Relaxed structures: I4/mcm CuAl2(211) on P63/mmc InGaO3(0001)

3 cells of CuAl2(211) on 12 of InGaO3(0001), with [1-31] along [2-1-10]; the film is strained by +4.3% and −0.3% in the plane and −1.7% along its normal. The learned potential PET-MAD placed the film on the substrate, for up to three pairs of terminations. DFT then relaxed up to 6 Å on each side of the interface, with the rest of the substrate held and the rest of the film rigid, and the same atoms of each slab alone.

The interface (60 Al, 30 Cu, 36 Ga, 36 In and 108 O atoms), relaxed in r2SCAN+rVV10:
270
Lattice="-4.9823 8.6296 0 -9.9645 -5.753 0 0 0 43.2" pbc="T T F"
O -8.7 -3.109 6.624
O -10.361 -0.233 6.624
O -3.718 -0.233 6.624
O -12.022 2.644 6.624
O -5.379 2.644 6.624
O -7.039 5.52 6.624
Ga -9.592 -1.706 7.324
Ga -11.252 1.171 7.324
Ga -4.609 1.171 7.324
Ga -12.913 4.047 7.324
Ga -6.27 4.047 7.324
Ga -7.931 6.924 7.324
O -8.26 -4.769 9.106
O -9.921 -1.892 9.106
O -3.278 -1.892 9.106
O -11.582 0.985 9.106
O -4.939 0.985 9.106
O -6.6 3.861 9.106
O -6.685 -1.941 9.188
O -8.346 0.936 9.188
O -1.703 0.935 9.188
O -10.007 3.812 9.188
O -3.364 3.812 9.188
O -5.024 6.689 9.188
In -5.025 -2.9 10.144
In -6.686 -0.024 10.144
In -0.043 -0.024 10.144
In -8.346 2.853 10.144
In -1.703 2.853 10.144
In -3.364 5.729 10.144
In -8.274 -2.858 10.3
In -9.934 0.019 10.3
In -3.291 0.019 10.3
In -11.595 2.895 10.3
In -4.952 2.895 10.3
In -6.613 5.772 10.3
O -9.954 -3.828 11.231
O -11.615 -0.952 11.231
O -4.972 -0.952 11.231
O -13.276 1.925 11.231
O -6.633 1.925 11.231
O -8.294 4.801 11.231
O -6.654 -3.84 11.307
O -8.315 -0.963 11.307
O -1.672 -0.963 11.307
O -9.976 1.913 11.307
O -3.333 1.913 11.307
O -4.993 4.79 11.307
Ga -9.964 -3.835 13.225
Ga -6.643 -3.835 13.225
O -8.304 -2.876 13.225
O -4.982 -2.877 13.225
Ga -11.625 -0.959 13.225
Ga -8.304 -0.959 13.225
Ga -4.982 -0.959 13.225
Ga -1.661 -0.959 13.225
O -9.964 0 13.225
O -6.643 0 13.225
O -3.321 0 13.225
O 0 0 13.225
Ga -13.286 1.918 13.225
Ga -9.964 1.918 13.225
Ga -6.643 1.918 13.225
Ga -3.321 1.918 13.225
O -11.625 2.877 13.225
O -8.304 2.877 13.225
O -4.982 2.877 13.225
O -1.661 2.877 13.225
Ga -8.304 4.794 13.225
Ga -4.982 4.794 13.225
O -6.643 5.753 13.225
O -3.321 5.753 13.225
O -9.964 -3.835 15.18
O -6.643 -3.835 15.18
O -11.625 -0.959 15.18
O -8.304 -0.959 15.18
O -4.982 -0.959 15.18
O -1.661 -0.959 15.18
O -13.286 1.918 15.18
O -9.964 1.918 15.18
O -6.643 1.918 15.18
O -3.321 1.918 15.18
O -8.304 4.794 15.18
O -4.982 4.794 15.18
In -8.304 -2.876 16.232
In -4.982 -2.877 16.232
In -9.964 0 16.232
In -6.643 0 16.232
In -3.321 0 16.232
In 0 0 16.232
In -11.625 2.877 16.232
In -8.304 2.877 16.232
In -4.982 2.877 16.232
In -1.661 2.877 16.232
In -6.643 5.753 16.232
In -3.321 5.753 16.232
O -8.304 -4.794 17.283
O -9.964 -1.918 17.283
O -6.643 -1.918 17.283
O -3.321 -1.918 17.283
O -11.625 0.959 17.283
O -8.304 0.959 17.283
O -4.982 0.959 17.283
O -1.661 0.959 17.283
O -9.964 3.835 17.283
O -6.643 3.835 17.283
O -3.321 3.835 17.283
O -4.982 6.712 17.283
Ga -8.304 -4.794 19.238
O -8.304 -2.876 19.238
O -4.982 -2.877 19.238
Ga -9.964 -1.918 19.238
Ga -6.643 -1.918 19.238
Ga -3.321 -1.918 19.238
O -9.964 0 19.238
O -6.643 0 19.238
O -3.321 0 19.238
O 0 0 19.238
Ga -11.625 0.959 19.238
Ga -8.304 0.959 19.238
Ga -4.982 0.959 19.238
Ga -1.661 0.959 19.238
O -11.625 2.877 19.238
O -8.304 2.877 19.238
O -4.982 2.877 19.238
O -1.661 2.877 19.238
Ga -9.964 3.835 19.238
Ga -6.643 3.835 19.238
Ga -3.321 3.835 19.238
O -6.643 5.753 19.238
O -3.321 5.753 19.238
Ga -4.982 6.712 19.238
O -3.364 3.826 21.112
O -9.983 -1.879 21.198
O -6.629 -1.916 21.212
O -3.267 -1.866 21.231
O -11.654 0.937 21.175
O -8.301 0.928 21.214
O -5.009 0.911 21.218
O -1.641 0.898 21.21
O -13.265 3.841 21.232
O -6.688 3.809 21.227
O -9.984 3.887 21.205
O -4.999 6.746 21.212
In -1.714 2.87 22.096
In -3.328 5.75 22.127
In -8.304 -2.849 22.184
In -4.961 -2.834 22.181
In -5.001 2.843 22.178
In -11.606 2.874 22.224
In -6.584 5.727 22.248
In -10.026 -0.012 22.336
In -6.672 -0.009 22.285
In -3.307 0.052 22.3
In -8.391 2.816 22.294
In -14.932 2.87 22.292
O -9.99 -3.789 23.219
O -10.072 1.875 23.233
O -8.301 4.849 23.239
O -11.873 -1.118 23.329
O -8.325 -0.991 23.323
O -3.321 2.02 23.287
O -4.837 4.701 23.292
O -4.947 -0.964 23.378
O -13.248 1.935 23.359
O -6.667 1.896 23.376
O -6.634 -3.755 23.465
O -6.541 7.612 23.481
Ga -3.384 4.016 24.615
Ga -10.031 -3.453 25.04
Ga -8.104 4.812 25.082
Cu -8.524 -1.485 25.173
Ga -4.263 -1.04 25.183
Ga -12.775 1.82 25.192
Ga -6.762 2.189 25.225
O -8.568 2.936 25.158
Al -6.628 -3.6 25.256
Al -1.63 -0.924 25.325
O -13.174 0.02 25.469
O -0.632 0.573 25.571
O -9.934 5.718 25.649
O -11.692 -2.559 25.73
O -5.664 -0.297 26.21
Cu -4.934 3.143 26.433
Al -10.503 -1.497 26.73
Al -9.41 2.709 26.702
Cu -12.039 3.245 26.91
Al -7.337 -0.403 27.005
Al -6.552 4.95 26.953
Al -9.642 -5.201 27.123
Cu -8.353 -2.952 27.062
Al -3.834 5.275 27.073
Al -2.701 2.539 27.173
Al -4.79 0.829 27.309
Al -11.052 0.856 27.461
Al -9.537 5.334 27.456
Cu -5.477 6.979 27.61
Cu -6.89 2.182 27.655
Cu -10.533 -3.258 28.606
Cu -8.903 1.38 28.694
Al -13.242 1.712 28.837
Cu -7.472 6.332 28.757
Al -6.71 -2.15 29.007
Al -4.979 3.03 29.043
Al -12.211 -1.288 29.183
Al -10.698 3.372 29.155
Al -9.406 -1.059 29.328
Al -1.138 -0.015 29.342
Al -7.892 3.774 29.26
Al -3.897 -0.408 29.394
Al -8.463 -4.238 29.572
Al -6.699 0.549 29.586
Al -5.211 5.605 29.657
Cu -2.705 1.943 29.767
Cu -10.979 0.924 29.918
Cu -9.465 5.71 29.859
Cu -6.441 -3.583 31.016
Cu -13.046 0.334 31.013
Cu -4.731 1.353 31.013
Al -10.639 -3.237 31.176
Al -8.939 1.574 31.218
Al -7.392 6.377 31.265
Al -8.011 -1.562 31.544
Al -6.35 3.232 31.544
Al -4.689 8.027 31.544
Al -5.211 -1.252 31.618
Al -11.854 2.583 31.618
Al -3.55 3.542 31.618
Al -10.849 -0.565 31.893
Al -2.545 0.394 31.893
Al -9.188 4.23 31.893
Cu -8.462 -4.124 32.12
Cu -6.801 0.67 32.12
Cu -5.141 5.464 32.12
Cu -10.481 -4.741 33.306
Cu -8.82 0.053 33.306
Cu -7.16 4.847 33.306
Al -6.447 -3.506 33.554
Al -13.09 0.329 33.554
Al -4.786 1.288 33.554
Al -3.762 -1.853 33.782
Al -10.405 1.983 33.782
Al -2.101 2.942 33.782
Al -9.247 -2.462 33.854
Al -7.586 2.332 33.854
Al -5.926 7.126 33.854
Al -6.598 -0.826 34.154
Al -13.241 3.009 34.154
Al -4.937 3.968 34.154
Cu -10.889 -0.557 34.422
Cu -2.585 0.402 34.422
Cu -9.228 4.237 34.422
Cu -4.607 -0.241 35.66
Cu -11.25 3.595 35.66
Cu -2.946 4.554 35.66
Al -8.85 -0.18 35.889
Al -0.546 0.778 35.889
Al -7.189 4.614 35.889
Al -5.12 -2.726 36.048
Al -11.762 1.11 36.048
Al -3.459 2.068 36.048
Al -7.975 -3.201 36.167
Al -6.314 1.593 36.167
Al -4.654 6.387 36.167
Al -10.696 -2.273 36.254
Al -2.393 -1.315 36.254
Al -9.036 2.521 36.254
Cu -6.722 -0.998 36.626
Cu -13.364 2.838 36.626
Cu -5.061 3.796 36.626

The strained slab of I4/mcm CuAl2(211) alone (60 Al and 30 Cu atoms), relaxed in r2SCAN+rVV10:
90
Lattice="-4.9823 8.6296 0 -9.9645 -5.753 0 0 0 24" pbc="T T F"
Cu -6.592 -1.977 6.951
Cu -13.236 1.858 6.951
Cu -4.932 2.817 6.951
Al -10.879 -1.498 7.343
Al -2.576 -0.539 7.344
Al -9.219 3.296 7.343
Al -5.382 0.22 7.423
Al -12.025 4.056 7.423
Al -3.721 5.015 7.423
Al -9.856 -5.008 7.515
Al -8.195 -0.213 7.515
Al -6.535 4.581 7.515
Al -11.054 1.185 7.653
Al -2.75 2.144 7.653
Al -9.393 5.979 7.653
Cu -8.681 -2.683 7.904
Cu -7.02 2.111 7.904
Cu -5.36 6.906 7.904
Cu -10.684 -3.295 9.116
Cu -9.023 1.499 9.116
Cu -7.362 6.293 9.116
Al -6.66 -2.04 9.404
Al -13.303 1.796 9.404
Al -4.999 2.755 9.404
Al -12.324 -1.368 9.723
Al -4.02 -0.41 9.723
Al -10.663 3.426 9.723
Al -9.492 -1.051 9.809
Al -1.188 -0.093 9.809
Al -7.832 3.743 9.809
Al -8.48 -4.144 10.022
Al -6.819 0.65 10.023
Al -5.159 5.444 10.023
Cu -11.083 0.903 10.236
Cu -2.78 1.861 10.236
Cu -9.423 5.697 10.236
Cu -6.446 -3.525 11.462
Cu -13.089 0.311 11.462
Cu -4.785 1.269 11.462
Al -10.712 -3.262 11.664
Al -9.051 1.532 11.664
Al -7.391 6.326 11.664
Al -8.058 -1.598 11.968
Al -5.258 -1.289 12.042
Al -11.901 2.547 12.042
Al -6.398 3.196 11.968
Al -3.597 3.506 12.042
Al -4.737 7.99 11.968
Al -10.896 -0.601 12.318
Al -2.592 0.358 12.318
Al -9.235 4.193 12.318
Cu -8.51 -4.16 12.544
Cu -6.849 0.634 12.544
Cu -5.188 5.428 12.544
Cu -8.868 0.016 13.73
Cu -0.564 0.975 13.73
Cu -7.207 4.811 13.73
Al -6.494 -3.542 13.979
Al -13.137 0.293 13.979
Al -4.834 1.252 13.979
Al -3.809 -1.889 14.207
Al -10.452 1.946 14.207
Al -2.148 2.905 14.207
Al -9.295 -2.499 14.278
Al -7.634 2.295 14.278
Al -5.973 7.09 14.278
Al -6.645 -0.863 14.578
Al -13.288 2.973 14.578
Al -4.984 3.931 14.578
Cu -10.937 -0.593 14.846
Cu -2.633 0.366 14.846
Cu -9.276 4.201 14.846
Cu -4.654 -0.277 16.085
Cu -11.297 3.558 16.085
Cu -2.993 4.517 16.085
Al -8.898 -0.217 16.314
Al -0.594 0.742 16.314
Al -7.237 4.577 16.314
Al -5.167 -2.762 16.473
Al -11.81 1.073 16.473
Al -3.506 2.032 16.473
Al -8.023 -3.238 16.591
Al -6.362 1.557 16.591
Al -4.701 6.351 16.591
Al -10.744 -2.31 16.678
Al -2.44 -1.351 16.678
Al -9.083 2.484 16.678
Cu -6.769 -1.034 17.05
Cu -13.412 2.801 17.05
Cu -5.108 3.76 17.05
